Relaxed surfaces of CuYF4 (I41/a)

Miller indices refer to the conventional cell with roughly a = 5.3 Å, c = 11.2 Å. A slab's termination, or an adsorbate's site, needn't be the most stable one. Unless it was free, the lattice is the bulk crystal's, which may come from another functional.

A (103) slab (8 Cu, 32 F and 8 Y atoms), relaxed in r2SCAN with the first 18 atoms held:
48
Lattice="5.4815 0 0 -2.7407 9.7504 0 0 0 26.7949" pbc="T T F"
F -0.307 5.49 11.255
F 0.451 2.192 11.449
Y 4.111 3.521 11.556
Y -1.37 7.241 12.293
F 2.29 8.57 12.399
F 3.048 5.272 12.593
Cu 1.37 1.21 13.029
F 3.048 2.418 13.213
F -0.451 9.114 13.252
F 0.451 6.777 13.543
F -0.307 3.722 13.581
Cu 1.37 4.93 13.766
F 5.174 0.867 14.202
F 3.192 7.32 14.395
Y 1.37 8.649 14.502
Y 4.111 2.618 15.239
F 2.29 3.948 15.346
F 3.048 0.65 15.54
F 3.196 6.838 7.353
Cu 2.537 5.114 7.563
F 1.955 3.357 7.661
F 2.176 0.391 8.143
F 0.389 6.983 8.617
Y -1.361 8.196 8.77
Y 1.323 2.114 9.33
F -0.516 3.31 9.437
F 0.085 0.194 9.473
Cu 1.277 5.609 9.622
F 2.216 4.017 10.335
F 3.032 7.061 10.299
F 3.121 1.632 10.597
F -0.389 8.505 10.724
Cu 4.133 0.055 11.19
Cu -1.393 6.085 15.605
F 0.389 7.385 16.071
F -0.38 4.508 16.197
F 0.525 2.123 16.46
F 2.449 8.829 16.496
Cu 1.463 0.531 17.173
F 2.655 5.946 17.322
F 3.257 2.83 17.358
Y 1.418 4.025 17.464
Y 1.361 7.694 18.025
F -0.389 8.907 18.178
F 0.565 5.749 18.652
F 0.785 2.783 19.134
Cu 0.203 1.026 19.232
F 2.286 9.052 19.442
